Relaxed surfaces of GeK2FeSi2O9 (P-1)

Miller indices refer to the conventional cell with roughly a = 6.8 Å, b = 6.8 Å, c = 10.0 Å, alpha = 90.5°, beta = 89.0°, gamma = 124.5°. A slab's termination, or an adsorbate's site, needn't be the most stable one. Unless it was free, the lattice is the bulk crystal's, which may come from another functional.

A (-112) slab (4 Fe, 4 Ge, 8 K, 36 O and 8 Si atoms, net moment 12 μB), relaxed in r2SCAN+U with the first 24 atoms held:
60
Lattice="6.3716 0 0 -0.1308 16.0521 0 0 0 23.1376" pbc="T T F"
Si 3.286 4.734 10.034
O 3.252 9.877 10.035
O 1.287 14.837 10.033
O 1.676 11.995 10.092
O 1.391 7.987 10.263
K 6.173 10.046 10.473
Si 4.626 13.579 10.575
Fe 1.503 13.539 11.206
O 3.334 14.006 11.449
O 5.903 0.058 11.527
K 3.295 1.025 11.509
O 5.916 13.211 11.545
K 6.166 3.735 11.629
O 3.558 4.701 11.611
O 3.414 7.6 11.593
O 5.996 6.805 11.689
Fe 1.455 7.273 11.931
Si 4.704 7.232 12.563
K 3.158 10.765 12.665
O 1.568 12.825 12.874
O 1.282 8.816 13.045
Si 6.175 0.026 13.104
O 1.671 5.975 13.105
O 6.078 10.934 13.103
O 2.597 11.392 7.819
O 0.31 2.928 7.958
K 3.066 15.376 7.966
O 3.042 2.149 8.156
Fe 4.934 2.482 8.415
O 5.355 0.744 8.591
O 4.458 8.193 8.729
Si 1.623 2.55 8.847
K -0.001 6.111 8.808
O 4.596 4.077 9.336
O 3.079 6.197 9.36
Si 2.97 11.339 9.397
O 5.107 14.585 9.439
O 1.899 3.906 9.763
Ge 3.104 8.002 9.848
O 4.319 12.157 9.806
Ge -0.076 15.974 9.816
O 1.202 1.391 9.913
O 1.888 3.369 13.224
Ge 3.034 4.837 13.322
O 5.011 8.655 13.332
Ge 6.227 12.81 13.29
O 1.191 0.853 13.375
O 4.223 6.226 13.698
Si -0.012 9.473 13.741
O 4.865 0.683 13.801
O 6.251 14.615 13.778
Si 1.467 2.209 14.291
K 2.959 14.701 14.329
O 4.872 12.618 14.409
O 4.106 4.016 14.548
Fe 4.526 2.278 14.722
O 0.047 2.611 14.981
O 2.779 1.832 15.18
K 6.263 5.436 15.172
O 0.361 9.42 15.319

A (-112) slab (4 Fe, 4 Ge, 8 K, 36 O and 8 Si atoms, net moment 16 μB), relaxed in r2SCAN+U with the first 24 atoms held:
60
Lattice="6.3716 0 0 -0.1308 16.0521 0 0 0 23.1376" pbc="T T F"
Si 3.286 4.734 8.784
O 3.252 9.877 8.785
O 1.676 11.995 8.843
O 1.287 14.837 8.783
O 1.391 7.987 9.014
K 6.173 10.046 9.223
Si 4.626 13.579 9.325
Fe 1.503 13.539 9.957
O 3.334 14.006 10.199
O 5.903 0.058 10.277
K 3.295 1.025 10.259
O 3.414 7.6 10.343
O 5.916 13.211 10.295
K 6.166 3.735 10.379
O 3.558 4.701 10.361
O 5.996 6.805 10.439
Fe 1.455 7.273 10.682
Si 4.704 7.232 11.313
K 3.158 10.765 11.415
O 1.568 12.825 11.624
O 1.282 8.816 11.796
Si 6.175 0.026 11.854
O 1.671 5.975 11.855
O 6.078 10.934 11.853
O 3.037 2.377 6.471
O 0.317 2.984 6.475
O 2.599 11.369 6.565
K 3.017 15.532 6.841
Fe 4.888 2.616 7.012
Si 1.655 2.589 7.305
K 0.021 6.146 7.548
O 4.472 8.174 7.5
O 5.114 1.035 7.927
O 3.03 6.181 8.108
Si 2.969 11.338 8.144
O 1.371 1.238 8.207
O 4.642 4.092 8.16
O 5.117 14.595 8.171
O 1.958 3.804 8.431
Ge 3.106 7.999 8.594
O 4.317 12.162 8.551
Ge -0.091 16.001 8.573
Ge 6.224 12.812 12.044
Ge 3.049 4.81 12.066
O 5.013 8.65 12.086
O 1.131 0.957 12.206
O 1.719 3.522 12.433
O 4.818 0.668 12.478
O 4.213 6.217 12.467
Si -0.01 9.473 12.494
O -0.068 14.631 12.53
O 4.347 3.725 12.711
O 4.859 12.641 13.139
K 2.936 14.664 13.09
Si 1.435 2.17 13.334
Fe 4.573 2.144 13.626
K 6.313 5.282 13.796
O 0.36 9.442 14.073
O 2.772 1.776 14.163
O 0.052 2.383 14.168

A (-112) slab with H added as an adsorbate (4 Fe, 4 Ge, 1 H, 8 K, 36 O and 8 Si atoms, net moment 17 μB), relaxed in r2SCAN+U with the first 22 atoms held:
61
Lattice="6.3716 0 0 -0.1308 16.0521 0 0 0 23.1376" pbc="T T F"
O 3.037 2.377 6.471
O 0.317 2.984 6.474
O 2.599 11.369 6.565
K 3.017 15.532 6.84
Fe 4.888 2.616 7.012
Si 1.655 2.589 7.304
K 0.021 6.146 7.547
O 4.472 8.174 7.499
O 5.114 1.035 7.926
O 3.03 6.181 8.107
Si 2.969 11.338 8.144
O 1.371 1.238 8.206
O 4.642 4.092 8.16
O 5.117 14.595 8.17
O 1.958 3.804 8.431
Ge 3.106 7.999 8.593
O 4.317 12.162 8.55
Ge -0.091 16.001 8.572
Si 3.286 4.734 8.783
O 3.252 9.877 8.784
O 1.676 11.995 8.842
O 1.287 14.837 8.782
O 1.353 8.006 8.802
K 6.146 10.116 8.873
Si 4.671 13.564 9.33
Fe 1.615 13.491 10.001
K 3.273 0.913 10.126
O 6.029 0.362 10.281
O 5.909 13.222 10.341
O 3.449 14.028 10.261
O 3.486 4.607 10.376
O 3.329 7.798 10.404
O 5.765 6.957 10.481
K 6.236 3.916 10.558
Fe 1.232 7.459 10.698
Si 4.55 7.405 11.424
K 3.09 10.703 11.521
O 1.042 9.129 11.61
O 1.604 5.992 11.764
Si 6.253 0.256 11.874
O 1.562 12.764 11.86
O 5.681 11.191 12.023
Ge 3.014 4.883 12.08
Ge 6.218 13.026 12.142
O 1.166 1.215 12.275
O 4.893 8.768 12.275
O 0.161 14.842 12.375
O 4.861 0.783 12.52
O 4.079 6.335 12.532
Si 6.198 9.736 12.471
O 1.709 3.742 12.72
O 4.359 3.836 12.746
K 2.878 14.893 13.159
Si 1.448 2.32 13.495
O 5.039 13.161 13.496
Fe 4.584 2.259 13.674
H 4.802 12.26 13.739
K 6.265 5.409 13.838
O 0.45 9.708 13.982
O 2.8 1.872 14.276
O 0.043 2.476 14.308

A (-112) slab with H added as an adsorbate (4 Fe, 4 Ge, 1 H, 8 K, 36 O and 8 Si atoms, net moment 17 μB), relaxed in r2SCAN+U with the first 22 atoms held:
61
Lattice="6.3716 0 0 -0.1308 16.0521 0 0 0 23.1376" pbc="T T F"
O 3.037 2.377 6.471
O 0.317 2.984 6.474
O 2.599 11.369 6.565
K 3.017 15.532 6.84
Fe 4.888 2.616 7.012
Si 1.655 2.589 7.304
K 0.021 6.146 7.547
O 4.472 8.174 7.499
O 5.114 1.035 7.926
O 3.03 6.181 8.107
Si 2.969 11.338 8.144
O 1.371 1.238 8.206
O 4.642 4.092 8.16
O 5.117 14.595 8.17
O 1.958 3.804 8.431
Ge 3.106 7.999 8.593
O 4.317 12.162 8.55
Ge -0.091 16.001 8.572
Si 3.286 4.734 8.783
O 3.252 9.877 8.784
O 1.676 11.995 8.842
O 1.287 14.837 8.782
O 1.357 7.999 8.84
K 6.134 10.11 8.949
Si 4.676 13.56 9.318
Fe 1.63 13.501 9.981
K 3.223 0.951 10.14
O 6.084 0.278 10.316
O 5.943 13.239 10.289
O 3.468 14.014 10.272
O 3.495 4.604 10.375
O 3.342 7.777 10.405
K 6.203 3.968 10.543
O 5.791 6.958 10.504
Fe 1.262 7.446 10.752
Si 4.56 7.392 11.435
K 3.073 10.777 11.719
O 5.802 11.104 11.728
O 1.57 5.928 11.826
O 1.097 9.039 11.784
Si 6.125 0.177 11.924
O 1.528 12.963 11.902
Ge 2.984 4.846 12.072
Ge 6.157 12.971 12.078
O 4.899 8.748 12.306
O 1.135 0.913 12.449
O 4.776 0.917 12.431
O 1.703 3.517 12.499
O 4.065 6.317 12.519
Si 6.203 9.717 12.489
O 5.935 14.731 12.54
O 4.308 3.878 12.832
K 3.073 14.795 13.129
O 5.004 12.498 13.354
Si 1.426 2.217 13.466
Fe 4.545 2.282 13.704
K 6.262 5.345 13.824
O 0.152 9.998 14.066
O 2.772 1.878 14.312
O 0.027 2.475 14.273
H 6.046 10.759 14.415

A (-112) slab (4 Fe, 4 Ge, 8 K, 36 O and 8 Si atoms, net moment 16 μB), relaxed in r2SCAN+U with the first 22 atoms held:
60
Lattice="6.3716 0 0 -0.1308 16.0521 0 0 0 23.1376" pbc="T T F"
O 3.037 2.377 6.471
O 0.317 2.984 6.474
O 2.599 11.369 6.565
K 3.017 15.532 6.84
Fe 4.888 2.616 7.012
Si 1.655 2.589 7.304
K 0.021 6.146 7.547
O 4.472 8.174 7.499
O 5.114 1.035 7.926
O 3.03 6.181 8.107
Si 2.969 11.338 8.144
O 1.371 1.238 8.206
O 4.642 4.092 8.16
O 5.117 14.595 8.17
O 1.958 3.804 8.431
Ge 3.106 7.999 8.593
O 4.317 12.162 8.55
Ge -0.091 16.001 8.572
Si 3.286 4.734 8.783
O 3.252 9.877 8.784
O 1.676 11.995 8.842
O 1.287 14.837 8.782
O 1.352 7.996 8.816
K 6.127 10.131 8.939
Si 4.665 13.562 9.321
Fe 1.629 13.482 9.988
K 3.252 0.903 10.11
O 6.052 0.311 10.304
O 5.925 13.25 10.31
O 3.455 14.04 10.262
O 3.484 4.617 10.379
O 3.334 7.782 10.407
K 6.214 3.955 10.548
O 5.782 6.989 10.511
Fe 1.254 7.478 10.709
Si 4.551 7.422 11.44
O 1.061 9.163 11.595
O 1.587 6.001 11.798
Si 6.17 0.242 11.908
O 5.649 11.187 11.926
O 1.521 12.867 11.891
Ge 2.993 4.893 12.077
Ge 6.156 13.009 12.095
O 4.905 8.769 12.326
O 1.138 1.099 12.355
Si 6.195 9.762 12.438
O 4.79 0.876 12.471
O 4.067 6.35 12.537
K 2.998 10.815 12.501
O 6.242 14.815 12.526
O 1.686 3.67 12.615
O 4.324 3.882 12.793
K 2.857 14.921 13.144
O 4.91 12.952 13.374
Si 1.421 2.302 13.484
Fe 4.548 2.296 13.693
K 6.258 5.396 13.829
O 0.558 9.829 13.893
O 2.769 1.903 14.298
O 0.018 2.502 14.294
